Relaxed structures from a DFT study of these cases:
- interstitial I in Al3Sc (Pm-3m); I takes a site of Al and pushes that atom out
- a neutral Al vacancy in Al3Sc (Pm-3m)
- I trapped at a vacancy of Al in Al3Sc (Pm-3m)
- a neutral Sc vacancy in Al3Sc (Pm-3m)
- I trapped at a vacancy of Sc in Al3Sc (Pm-3m)
- I migration by the interstitial mechanism in Al3Sc (Pm-3m); at rest I takes a site of Al and pushes that atom out

They can include metastable forms, forms that only their symmetry keeps from distorting, and reference structures, such as a clean host or a free molecule. Many lattices were held, and may come from another functional. Learned potentials proposed many of the starting structures, and made any amorphous part.

A free molecule (1 H and 1 I atoms), relaxed in r2SCAN:
2
pbc="F F F"
H 0 0 -0.806
I 0 0 0.806

A free molecule (1 H and 1 I atoms), relaxed in PBEsol:
2
pbc="F F F"
H 0 0 -0.812
I 0 0 0.812

A supercell (81 Al, 1 I and 27 Sc atoms), relaxed in r2SCAN:
109
Lattice="12.2605 0 0 0 12.2605 0 0 0 12.2605" pbc="T T T"
Sc 4.112 4.111 0.008
Sc 8.174 4.102 0.001
Sc 12.237 4.111 0.007
Sc 4.103 8.173 0.001
Sc 12.246 8.173 0.001
Sc 4.112 12.235 0.008
Sc 8.174 12.245 0.001
Sc 12.237 12.236 0.008
Al 6.166 2.043 0.057
Al 10.182 2.043 0.057
Al 2.044 6.165 0.056
Al 2.044 10.181 0.057
I 2.043 2.044 0.307
Al 6.156 4.122 2.042
Al 10.192 4.122 2.042
Al 8.174 6.147 2.042
Al 4.123 6.156 2.042
Al 12.225 6.156 2.042
Al 6.147 8.173 2.042
Al 10.2 8.173 2.042
Al 4.123 10.191 2.042
Al 8.174 10.2 2.042
Al 12.225 10.191 2.042
Al 6.156 12.224 2.042
Al 10.192 12.225 2.042
Al 8.174 2.043 2.053
Al 2.044 8.173 2.052
Al 4.259 2.043 2.168
Al 12.089 2.043 2.168
Al 2.044 4.258 2.167
Al 2.044 12.088 2.168
Al 2.044 2.043 4.058
Al 6.196 2.043 4.076
Al 10.152 2.043 4.076
Sc 4.123 4.122 4.051
Sc 8.174 4.107 4.092
Sc 12.225 4.123 4.051
Al 6.146 6.145 4.082
Al 10.202 6.145 4.082
Al 2.044 6.195 4.076
Sc 4.107 8.173 4.092
Sc 8.174 8.173 4.099
Sc 12.241 8.173 4.091
Al 2.044 10.151 4.076
Al 6.146 10.201 4.082
Al 10.202 10.201 4.082
Sc 4.123 12.224 4.051
Sc 8.174 12.24 4.091
Sc 12.225 12.224 4.051
Al 4.28 2.043 6.004
Al 12.067 2.043 6.004
Al 2.043 4.278 6.004
Al 2.043 12.066 6.004
Al 8.173 2.043 6.12
Al 6.131 4.104 6.132
Al 10.216 4.105 6.132
Al 4.105 6.13 6.132
Al 8.174 6.137 6.13
Al 12.242 6.13 6.132
Al 2.044 8.173 6.12
Al 6.138 8.173 6.13
Al 10.21 8.173 6.13
Al 4.106 10.216 6.132
Al 8.174 10.209 6.13
Al 12.242 10.216 6.131
Al 6.131 12.241 6.132
Al 10.216 12.241 6.131
Al 2.043 2.042 7.193
Al 6.176 2.042 8.131
Al 10.171 2.043 8.13
Al 2.043 6.175 8.131
Al 2.043 10.17 8.131
Sc 0.09 0.089 8.175
Sc 3.995 0.09 8.175
Sc 0.091 3.994 8.175
Sc 3.995 3.994 8.176
Sc 8.174 4.099 8.156
Al 6.112 6.111 8.163
Al 10.236 6.111 8.163
Sc 4.099 8.173 8.156
Sc 8.174 8.173 8.168
Sc 12.248 8.173 8.156
Al 6.112 10.235 8.163
Al 10.235 10.235 8.163
Sc 8.174 12.248 8.156
Al 2.042 2.041 9.574
Al 4.505 2.043 10.232
Al 8.174 2.043 10.211
Al 11.841 2.042 10.232
Al 6.162 4.141 10.203
Al 10.185 4.141 10.203
Al 2.044 4.504 10.232
Al 8.174 6.143 10.201
Al 4.142 6.162 10.203
Al 12.206 6.162 10.203
Al 2.044 8.173 10.211
Al 6.143 8.173 10.201
Al 10.204 8.173 10.202
Al 4.142 10.184 10.203
Al 8.174 10.204 10.202
Al 12.205 10.184 10.203
Al 2.044 11.841 10.232
Al 6.162 12.205 10.203
Al 10.185 12.204 10.203
Sc 8.174 8.174 12.233
Al 6.146 6.146 12.252
Al 10.202 6.145 12.252
Al 6.146 10.201 12.252
Al 10.202 10.201 12.252

A supercell (80 Al, 1 I and 27 Sc atoms), relaxed in r2SCAN:
108
Lattice="12.2605 0 0 0 12.2605 0 0 0 12.2605" pbc="T T T"
Sc 8.174 0 0
I 2.044 2.037 -0.001
Al 6.126 2.043 0
Al 10.221 2.043 0.001
Sc 8.174 4.085 0
Sc 12.25 4.098 0.001
Al 2.044 6.125 0.001
Al 6.142 6.141 0
Al 10.208 6.141 0
Sc 0.001 8.174 0
Sc 4.086 8.174 0
Sc 8.174 8.174 0
Al 2.043 10.221 0.001
Al 6.141 10.207 0
Al 10.207 10.207 0
Sc 4.098 12.247 0
Al 8.174 6.135 2.047
Al 6.135 8.174 2.047
Al 10.213 8.173 2.047
Al 8.173 10.213 2.047
Al 4.23 2.044 2.141
Al 8.174 2.043 2.055
Al 12.117 2.043 2.141
Al 6.146 4.105 2.052
Al 10.202 4.105 2.052
Al 2.045 4.228 2.141
Al 4.106 6.145 2.052
Al 12.243 6.145 2.051
Al 2.044 8.173 2.055
Al 4.105 10.201 2.053
Al 12.243 10.201 2.052
Al 2.043 12.118 2.142
Al 6.145 12.242 2.052
Al 10.202 12.241 2.052
Al 2.044 2.045 4.028
Al 6.151 2.043 4.114
Al 10.197 2.043 4.115
Sc 4.092 4.091 4.097
Sc 8.175 4.094 4.096
Sc 12.256 4.091 4.097
Al 6.135 6.134 4.085
Al 10.213 6.134 4.086
Al 2.045 6.15 4.114
Sc 4.095 8.173 4.096
Sc 8.174 8.174 4.084
Sc 12.254 8.173 4.096
Al 2.044 10.196 4.114
Al 6.134 10.213 4.086
Al 10.213 10.213 4.086
Sc 4.091 12.257 4.097
Sc 8.174 12.252 4.096
Sc 12.257 12.256 4.097
Al 2.044 0.006 6.13
Al 0.006 2.044 6.13
Al 4.082 2.044 6.13
Al 8.174 2.043 6.13
Al 2.044 4.081 6.13
Al 6.132 4.091 6.13
Al 10.216 4.091 6.13
Al 4.091 6.131 6.13
Al 8.174 6.134 6.131
Al 12.257 6.131 6.131
Al 2.044 8.173 6.13
Al 6.134 8.174 6.13
Al 10.214 8.174 6.131
Al 4.091 10.215 6.13
Al 8.174 10.213 6.13
Al 12.256 10.215 6.13
Al 6.132 12.256 6.13
Al 10.216 12.256 6.13
Al 6.151 2.043 8.146
Al 10.197 2.043 8.146
Al 2.044 6.15 8.147
Al 2.044 10.196 8.146
Al 2.044 2.045 8.233
Sc 4.092 4.091 8.164
Sc 8.175 4.094 8.165
Sc 12.256 4.091 8.163
Al 6.135 6.134 8.176
Al 10.213 6.134 8.175
Sc 4.095 8.173 8.165
Sc 8.174 8.174 8.177
Sc 12.254 8.173 8.165
Al 6.134 10.213 8.175
Al 10.213 10.213 8.175
Sc 4.091 12.256 8.163
Sc 8.174 12.252 8.164
Sc 12.257 12.256 8.163
Al 4.231 2.043 10.12
Al 12.116 2.043 10.12
Al 2.044 4.23 10.12
Al 2.043 12.115 10.119
Al 8.174 2.043 10.206
Al 6.146 4.105 10.209
Al 10.202 4.106 10.21
Al 4.106 6.145 10.209
Al 8.174 6.135 10.214
Al 12.242 6.145 10.21
Al 2.044 8.173 10.206
Al 6.135 8.173 10.213
Al 10.213 8.173 10.213
Al 4.106 10.201 10.208
Al 8.173 10.213 10.213
Al 12.242 10.201 10.209
Al 6.146 12.242 10.209
Al 10.201 12.241 10.208
Sc 4.1 4.1 12.259
Sc 12.247 12.248 12.259

A supercell (81 Al, 1 I and 26 Sc atoms), relaxed in r2SCAN:
108
Lattice="12.2605 0 0 0 12.2605 0 0 0 12.2605" pbc="T T T"
I 0.003 0.002 -0.001
Sc 4.137 -0.001 0
Sc 8.124 -0.001 -0.001
Al 2.064 2.063 0.001
Al 6.13 2.054 -0.001
Al 10.198 2.062 -0.001
Sc 0 4.136 0
Sc 4.115 4.114 0
Sc 8.146 4.113 0
Al 2.056 6.129 -0.001
Al 6.13 6.129 0
Al 10.205 6.129 0
Sc 0 8.124 0
Sc 4.114 8.145 0
Sc 8.147 8.146 0
Al 2.063 10.197 0
Al 6.13 10.204 -0.001
Al 10.198 10.197 -0.001
Al 4.083 2.038 2.039
Al 8.178 2.039 2.039
Al 2.039 4.082 2.039
Al 10.221 4.082 2.039
Al 2.04 8.176 2.039
Al 10.221 8.177 2.039
Al 4.083 10.22 2.039
Al 8.177 10.22 2.039
Al 6.13 -0.001 2.055
Al 10.198 -0.001 2.062
Al -0.001 2.062 2.063
Al 6.13 4.084 2.053
Al 0 6.129 2.055
Al 4.085 6.129 2.053
Al 8.175 6.129 2.053
Al 6.13 8.175 2.053
Al 0.001 10.197 2.063
Al 2.063 12.259 2.063
Sc 0 -0.001 4.136
Sc 4.114 -0.001 4.114
Sc 8.146 -0.001 4.114
Al 2.04 2.039 4.082
Al 10.221 2.039 4.083
Al 6.13 2.052 4.085
Sc 0 4.113 4.114
Sc 4.086 4.085 4.085
Sc 8.175 4.085 4.085
Al 2.053 6.129 4.085
Al 6.13 6.129 4.09
Al 10.208 6.129 4.085
Sc 0 8.145 4.114
Sc 4.086 8.174 4.085
Sc 8.175 8.174 4.085
Al 2.04 10.22 4.083
Al 6.13 10.207 4.085
Al 10.221 10.22 4.083
Al 2.056 -0.001 6.13
Al 6.13 -0.001 6.13
Al 10.205 -0.001 6.13
Al 0 2.055 6.13
Al 4.085 2.052 6.13
Al 8.175 2.052 6.13
Al 2.053 4.084 6.13
Al 6.13 4.09 6.13
Al 10.207 4.084 6.13
Al 0 6.129 6.13
Al 4.091 6.129 6.13
Al 8.17 6.129 6.13
Al 2.053 8.174 6.13
Al 6.13 8.169 6.13
Al 10.208 8.174 6.13
Al 0 10.204 6.13
Al 4.085 10.206 6.13
Al 8.175 10.207 6.13
Sc 0 -0.001 8.123
Sc 4.114 -0.001 8.146
Sc 8.146 -0.001 8.146
Sc 0 4.113 8.145
Sc 0 8.145 8.146
Al 2.039 2.038 8.177
Al 10.221 2.039 8.177
Al 6.13 2.052 8.175
Sc 4.086 4.085 8.174
Sc 8.175 4.085 8.174
Al 2.053 6.129 8.175
Al 6.13 6.129 8.169
Al 10.207 6.129 8.175
Sc 4.086 8.174 8.174
Sc 8.175 8.174 8.174
Al 2.04 10.22 8.177
Al 6.13 10.207 8.175
Al 10.221 10.22 8.176
Al 6.13 -0.001 10.204
Al 4.082 2.038 10.221
Al 8.178 2.039 10.22
Al -0.001 2.063 10.197
Al 2.039 4.082 10.221
Al 6.13 4.084 10.207
Al 10.221 4.083 10.22
Al 0 6.129 10.204
Al 4.085 6.129 10.207
Al 8.175 6.129 10.207
Al 2.04 8.177 10.22
Al 6.13 8.174 10.207
Al 10.221 8.176 10.22
Al 4.084 10.22 10.22
Al 8.177 10.22 10.22
Al 12.258 10.197 10.197
Al 2.063 12.257 10.196
Al 10.198 12.258 10.197

A supercell (81 Al, 1 I and 26 Sc atoms), relaxed in r2SCAN:
108
Lattice="12.2605 0 0 0 12.2605 0 0 0 12.2605" pbc="T T T"
Sc 4.128 0.009 0.001
Sc 8.145 -0.001 0.001
I 2.047 2.046 0.001
Al 10.283 1.989 0.001
Al 6.139 2.055 0.001
Sc 0.009 4.128 0.001
Sc 4.095 4.095 0.001
Sc 8.18 4.082 0.001
Al 2.055 6.139 0.001
Al 6.14 6.14 0.001
Al 10.205 6.133 0.001
Sc 12.259 8.145 0.001
Sc 4.082 8.18 0.001
Sc 8.175 8.175 0.001
Al 6.133 10.205 0.001
Al 10.218 10.218 0.001
Al 1.989 10.283 0.001
Al 12.114 12.113 0.002
Al 8.182 2.034 2.046
Al 10.218 4.089 2.039
Al 8.175 6.132 2.044
Al 2.034 8.182 2.046
Al 6.132 8.175 2.044
Al 10.218 8.173 2.045
Al 4.089 10.218 2.039
Al 8.173 10.218 2.045
Al 12.234 10.215 2.046
Al 10.215 12.234 2.045
Al 12.132 1.983 2.095
Al 4.235 2.051 2.137
Al 6.15 4.107 2.052
Al 2.05 4.235 2.136
Al 4.107 6.15 2.051
Al 12.243 6.144 2.058
Al 1.983 12.132 2.095
Al 6.144 12.243 2.058
Al 2.036 2.037 4.016
Al 6.152 2.043 4.115
Al 10.207 2.032 4.105
Sc 4.093 4.093 4.102
Sc 8.183 4.086 4.086
Sc 12.258 4.085 4.086
Al 6.136 6.136 4.087
Al 10.213 6.129 4.085
Al 2.043 6.152 4.115
Sc 4.086 8.183 4.086
Sc 8.176 8.176 4.079
Sc 12.251 8.168 4.1
Al 2.032 10.207 4.105
Al 6.129 10.213 4.085
Al 10.213 10.213 4.088
Sc 4.085 12.258 4.086
Sc 8.168 12.251 4.1
Sc 12.251 12.252 4.13
Al 2.051 0.01 6.131
Al 4.078 2.041 6.131
Al 8.179 2.044 6.131
Al 0.01 2.051 6.131
Al 2.041 4.078 6.131
Al 6.138 4.095 6.131
Al 10.218 4.085 6.131
Al 4.095 6.138 6.131
Al 8.174 6.129 6.131
Al 12.254 6.125 6.131
Al 2.044 8.179 6.131
Al 6.129 8.174 6.131
Al 10.208 8.17 6.131
Al 4.085 10.218 6.131
Al 8.17 10.208 6.131
Al 12.256 10.203 6.131
Al 6.124 12.254 6.131
Al 10.203 12.256 6.131
Al 6.152 2.043 8.148
Al 2.043 6.152 8.147
Sc 12.251 12.252 8.131
Al 2.036 2.037 8.246
Al 10.207 2.032 8.158
Sc 4.093 4.093 8.16
Sc 8.183 4.086 8.176
Sc 12.258 4.085 8.177
Al 6.136 6.136 8.176
Al 10.213 6.129 8.177
Sc 4.086 8.183 8.176
Sc 8.176 8.176 8.184
Sc 12.251 8.168 8.163
Al 2.032 10.207 8.158
Al 6.129 10.213 8.177
Al 10.213 10.213 8.174
Sc 4.085 12.258 8.177
Sc 8.168 12.251 8.163
Al 4.235 2.051 10.125
Al 2.05 4.236 10.125
Al 8.182 2.034 10.216
Al 12.132 1.983 10.167
Al 6.149 4.107 10.211
Al 10.218 4.089 10.223
Al 4.107 6.15 10.211
Al 8.175 6.132 10.218
Al 12.243 6.144 10.204
Al 2.034 8.182 10.216
Al 6.132 8.176 10.218
Al 10.218 8.173 10.217
Al 4.089 10.218 10.223
Al 8.173 10.218 10.217
Al 12.234 10.215 10.217
Al 1.983 12.133 10.168
Al 6.144 12.244 10.204
Al 10.216 12.234 10.218
